Relaxed structures: Pnma YScO3(100) on Fm-3m LaN(100)

2 cells of YScO3(100) on 6 of LaN(100), with [001] along [001]; the film is strained by +0.6% and −2.3% in the plane and +0.7% along its normal. The learned potential PET-MAD placed the film on the substrate, for up to three pairs of terminations. DFT then relaxed up to 6 Å on each side of the interface, with the rest of the substrate held and the rest of the film rigid, and the same atoms of each slab alone.

The interface (54 La, 54 N, 84 O, 28 Sc and 28 Y atoms), relaxed in r2SCAN+rVV10:
248
Lattice="3.7406 3.7406 0 -11.2218 11.2218 0 0 0 56" pbc="T T F"
La 0.002 0.002 7.028
La -3.738 3.743 7.028
La 0.002 3.743 7.028
La -7.479 7.484 7.028
La -3.738 7.483 7.028
La -7.479 11.224 7.028
N -1.877 5.598 7.121
N 1.864 5.598 7.121
N -5.617 9.339 7.121
N -1.877 9.339 7.121
N -9.358 13.079 7.121
N -5.617 13.079 7.121
N -0.004 3.743 9.473
N 3.737 3.743 9.473
N -3.744 7.484 9.473
N -0.004 7.484 9.473
N -7.485 11.225 9.473
N -3.744 11.225 9.473
La -1.867 1.871 9.554
La -5.608 5.611 9.554
La -1.867 5.611 9.554
La -9.349 9.352 9.554
La -5.608 9.352 9.554
La -9.349 13.092 9.554
La 0 0 12.149
N -1.87 1.87 12.149
N 1.87 1.87 12.149
La -3.741 3.741 12.149
La 0 3.741 12.149
N -5.611 5.611 12.149
N -1.87 5.611 12.149
La -7.481 7.481 12.149
La -3.741 7.481 12.149
N -9.351 9.351 12.149
N -5.611 9.351 12.149
La -7.481 11.222 12.149
N 0 0 14.794
La -1.87 1.87 14.794
La 1.87 1.87 14.794
N -3.741 3.741 14.794
N 0 3.741 14.794
La -5.611 5.611 14.794
La -1.87 5.611 14.794
N -7.481 7.481 14.794
N -3.741 7.481 14.794
La -9.351 9.351 14.794
La -5.611 9.351 14.794
N -7.481 11.222 14.794
La 0 0 17.439
N -1.87 1.87 17.439
N 1.87 1.87 17.439
La -3.741 3.741 17.439
La 0 3.741 17.439
N -5.611 5.611 17.439
N -1.87 5.611 17.439
La -7.481 7.481 17.439
La -3.741 7.481 17.439
N -9.351 9.351 17.439
N -5.611 9.351 17.439
La -7.481 11.222 17.439
N 0 0 20.084
La -1.87 1.87 20.084
La 1.87 1.87 20.084
N -3.741 3.741 20.084
N 0 3.741 20.084
La -5.611 5.611 20.084
La -1.87 5.611 20.084
N -7.481 7.481 20.084
N -3.741 7.481 20.084
La -9.351 9.351 20.084
La -5.611 9.351 20.084
N -7.481 11.222 20.084
La 0 0 22.729
N -1.87 1.87 22.729
N 1.87 1.87 22.729
La -3.741 3.741 22.729
La 0 3.741 22.729
N -5.611 5.611 22.729
N -1.87 5.611 22.729
La -7.481 7.481 22.729
La -3.741 7.481 22.729
N -9.351 9.351 22.729
N -5.611 9.351 22.729
La -7.481 11.222 22.729
La -5.588 5.596 25.272
La -1.88 5.628 25.342
La 1.852 5.606 25.33
N 0.069 7.393 25.315
N -3.622 7.603 25.271
La -5.561 9.318 25.335
La -9.357 9.358 25.349
N -3.817 11.284 25.318
N 0.063 3.93 25.394
N -7.478 14.855 25.403
La 1.858 1.872 25.525
N -7.435 11.224 25.604
N -5.359 5.803 27.664
N 1.215 1.973 27.783
N -2.093 5.565 27.786
N -5.567 9.217 27.752
La -3.88 3.889 27.916
La -7.26 7.296 27.905
La -0.157 3.907 28.045
La -3.699 7.462 28.071
La -7.189 10.975 28.087
La -0.139 0.253 28.367
N -1.935 2.354 28.588
N -8.481 9.224 28.828
O -1.159 7.315 30.199
O -3.72 9.831 30.197
O -7.233 12.814 30.177
O 1.938 3.869 30.284
O -4.174 6.827 30.624
Y 1.013 6.048 30.747
O -10.092 12.098 30.703
Y -4.919 11.938 30.83
Sc -2.324 5.858 30.988
Sc 0.512 2.772 31.117
O -0.639 4.574 31.052
Sc -5.131 8.66 31.069
Sc -8.213 11.405 31.132
O -6.38 10.332 31.243
Y -1.939 9.079 31.302
Y -7.675 14.418 31.641
O -3.093 4.22 32.179
O -6.748 7.853 32.216
O -1.104 2.12 32.266
O -8.936 9.834 32.274
O -2.074 6.736 32.814
O -4.178 8.865 32.83
O 1.417 3.193 32.883
O -7.78 12.342 32.901
Y -1.155 4.21 33.486
O -5.211 5.745 33.543
Y -6.773 9.822 33.531
O -10.875 11.306 33.746
Sc -0.539 7.604 33.869
Sc -3.348 10.409 33.911
Sc 2.222 4.789 33.986
Sc -6.193 13.172 34.016
O 0.348 5.697 34.196
O -5.265 11.302 34.216
Y -3.719 7.205 34.323
Y -9.401 12.8 34.389
O -2.762 4.616 35.049
O -0.747 2.597 35.077
O -6.363 8.205 35.07
O -8.383 10.211 35.091
O 1.905 3.685 35.708
O -1.661 7.25 35.709
O -3.706 9.296 35.708
O -7.272 12.861 35.709
Y 0.897 6.256 36.428
Y -4.714 11.867 36.428
O -4.341 6.626 36.495
O -9.952 12.237 36.495
Sc 0.348 2.898 36.819
Sc -2.457 5.702 36.819
Sc -5.263 8.509 36.819
Sc -8.068 11.313 36.819
O -0.574 4.778 37.142
O -6.185 10.389 37.142
Y -2.07 8.889 37.208
Y -7.681 14.5 37.208
O -1.207 2.111 37.93
O -3.251 4.153 37.929
O -6.818 7.722 37.93
O -8.862 9.764 37.929
O 1.423 3.219 38.587
O -2.144 6.785 38.586
O -4.188 8.83 38.587
O -7.754 12.396 38.586
Y -1.136 4.212 39.307
Y -6.747 9.822 39.307
O -5.251 5.712 39.373
O -10.861 11.323 39.373
Sc 2.219 4.767 39.696
Sc -0.586 7.571 39.696
Sc -3.392 10.378 39.696
Sc -6.197 13.182 39.696
O 0.335 5.691 40.019
O -5.276 11.302 40.019
Y -3.779 7.192 40.086
Y -9.39 12.803 40.086
O -0.726 2.576 40.807
O -2.77 4.616 40.809
O -6.336 8.187 40.807
O -8.381 10.227 40.809
O 1.905 3.685 41.464
O -1.661 7.25 41.465
O -3.706 9.296 41.464
O -7.272 12.861 41.465
Y 0.897 6.256 42.183
Y -4.714 11.867 42.183
O -4.341 6.626 42.25
O -9.952 12.237 42.25
Sc 0.348 2.898 42.575
Sc -2.457 5.702 42.575
Sc -5.263 8.509 42.575
Sc -8.068 11.313 42.575
O -0.574 4.778 42.898
O -6.185 10.389 42.898
Y -2.07 8.889 42.963
Y -7.681 14.5 42.963
O -1.207 2.111 43.686
O -3.251 4.153 43.684
O -6.818 7.722 43.686
O -8.862 9.764 43.684
O 1.447 3.216 44.298
O -2.138 6.803 44.297
O -4.164 8.827 44.298
O -7.749 12.413 44.297
Y -1.15 4.204 45.042
Y -6.761 9.815 45.042
O -5.267 5.701 45.198
O -10.877 11.312 45.198
Sc 2.179 4.756 45.446
Sc -0.599 7.532 45.448
Sc -3.432 10.367 45.446
Sc -6.21 13.143 45.448
O 0.32 5.675 45.807
Y -3.751 7.215 45.837
O -5.291 11.286 45.807
Y -9.362 12.826 45.837
O -0.721 2.565 46.513
O -2.79 4.633 46.512
O -6.332 8.176 46.513
O -8.401 10.244 46.512
O 1.836 3.601 47.131
O -1.755 7.19 47.129
O -3.775 9.212 47.131
O -7.366 12.801 47.129
Y 0.802 6.155 48.068
O -4.19 6.776 48.137
Y -4.809 11.766 48.068
O -9.801 12.387 48.137
Sc 0.165 2.87 48.26
Sc -2.485 5.52 48.259
Sc -5.446 8.481 48.26
Sc -8.096 11.13 48.259
Y -1.944 9.022 48.466
Y -7.554 14.633 48.466
O -0.669 4.686 48.648
O -6.28 10.297 48.648
O -1.13 1.605 49.119
O -3.752 4.223 49.116
O -6.741 7.216 49.119
O -9.363 9.834 49.116

The strained slab of Pnma YScO3(100) alone (84 O, 28 Sc and 28 Y atoms), relaxed in r2SCAN+rVV10:
140
Lattice="3.7406 3.7406 0 -11.2218 11.2218 0 0 0 32" pbc="T T F"
O 1.829 4.202 6.581
O -1.168 7.199 6.581
O -3.782 9.813 6.581
O -6.779 12.81 6.581
O -4.25 6.732 7.043
O -9.861 12.343 7.043
Y 0.772 6.142 7.22
Y -4.838 11.753 7.221
Sc 0.533 2.938 7.437
Sc -2.432 5.904 7.436
Sc -5.077 8.549 7.437
Sc -8.043 11.515 7.436
O -0.726 4.645 7.546
O -6.337 10.256 7.546
Y -1.978 9.004 7.632
Y -7.589 14.615 7.632
O -1.132 2.213 8.557
O -3.158 4.239 8.556
O -6.742 7.824 8.557
O -8.768 9.85 8.557
O 1.422 3.252 9.184
O -2.119 6.792 9.184
O -4.189 8.862 9.184
O -7.73 12.405 9.183
Y -1.156 4.216 9.854
O -5.227 5.754 9.887
Y -6.766 9.825 9.854
O -10.838 11.366 9.888
Sc 2.265 4.803 10.247
Sc -0.568 7.636 10.245
Sc -3.346 10.413 10.248
Sc -6.179 13.247 10.245
O 0.359 5.73 10.484
O -5.252 11.341 10.484
Y -3.758 7.223 10.661
Y -9.368 12.835 10.661
O -0.74 2.605 11.391
O -2.769 4.634 11.39
O -6.351 8.215 11.391
O -8.38 10.244 11.39
O 1.913 3.712 12.013
O -1.653 7.277 12.013
O -3.698 9.322 12.013
O -7.264 12.887 12.013
Y 0.905 6.282 12.732
Y -4.706 11.893 12.732
O -4.333 6.652 12.799
O -9.944 12.263 12.799
Sc 0.356 2.924 13.124
Sc -2.45 5.728 13.124
Sc -5.255 8.535 13.124
Sc -8.061 11.339 13.124
O -0.567 4.804 13.447
O -6.178 10.415 13.447
Y -2.062 8.915 13.512
Y -7.673 14.526 13.512
O -1.2 2.137 14.235
O -3.243 4.179 14.233
O -6.81 7.748 14.235
O -8.854 9.79 14.233
O 1.431 3.245 14.892
O -2.136 6.811 14.89
O -4.18 8.856 14.892
O -7.747 12.422 14.89
Y -1.128 4.237 15.612
Y -6.739 9.848 15.612
O -5.243 5.738 15.678
O -10.854 11.349 15.678
Sc 2.227 4.793 16
Sc -0.579 7.597 16
Sc -3.384 10.404 16
Sc -6.19 13.208 16
O 0.343 5.717 16.324
O -5.268 11.328 16.324
Y -3.772 7.218 16.391
Y -9.383 12.829 16.391
O -0.718 2.602 17.111
O -2.762 4.642 17.114
O -6.329 8.213 17.111
O -8.373 10.253 17.114
O 1.913 3.712 17.768
O -1.653 7.277 17.769
O -3.698 9.322 17.768
O -7.264 12.887 17.769
Y 0.905 6.282 18.488
Y -4.706 11.893 18.488
O -4.333 6.652 18.555
O -9.944 12.263 18.555
Sc 0.356 2.924 18.879
Sc -2.45 5.728 18.879
Sc -5.255 8.535 18.879
Sc -8.061 11.339 18.879
O -0.567 4.804 19.202
O -6.178 10.415 19.202
Y -2.062 8.915 19.268
Y -7.673 14.526 19.268
O -1.2 2.137 19.99
O -3.243 4.179 19.988
O -6.81 7.748 19.99
O -8.854 9.79 19.988
O 1.455 3.242 20.602
O -2.13 6.829 20.601
O -4.156 8.853 20.602
O -7.741 12.439 20.601
Y -1.143 4.23 21.346
Y -6.754 9.841 21.346
O -5.259 5.727 21.502
O -10.87 11.338 21.502
Sc 2.187 4.782 21.75
Sc -0.591 7.558 21.753
Sc -3.424 10.393 21.75
Sc -6.202 13.168 21.753
O 0.327 5.701 22.111
Y -3.744 7.241 22.142
O -5.283 11.312 22.111
Y -9.354 12.852 22.142
O -0.714 2.591 22.817
O -2.782 4.659 22.816
O -6.325 8.202 22.817
O -8.393 10.27 22.816
O 1.843 3.627 23.435
O -1.747 7.216 23.433
O -3.768 9.238 23.435
O -7.358 12.827 23.433
Y 0.81 6.181 24.372
O -4.183 6.802 24.442
Y -4.801 11.792 24.372
O -9.794 12.413 24.442
Sc 0.173 2.896 24.564
Sc -2.478 5.546 24.563
Sc -5.438 8.507 24.564
Sc -8.088 11.156 24.563
Y -1.936 9.048 24.77
Y -7.547 14.659 24.77
O -0.661 4.712 24.952
O -6.272 10.323 24.952
O -1.123 1.631 25.423
O -3.744 4.249 25.421
O -6.734 7.242 25.423
O -9.355 9.86 25.421
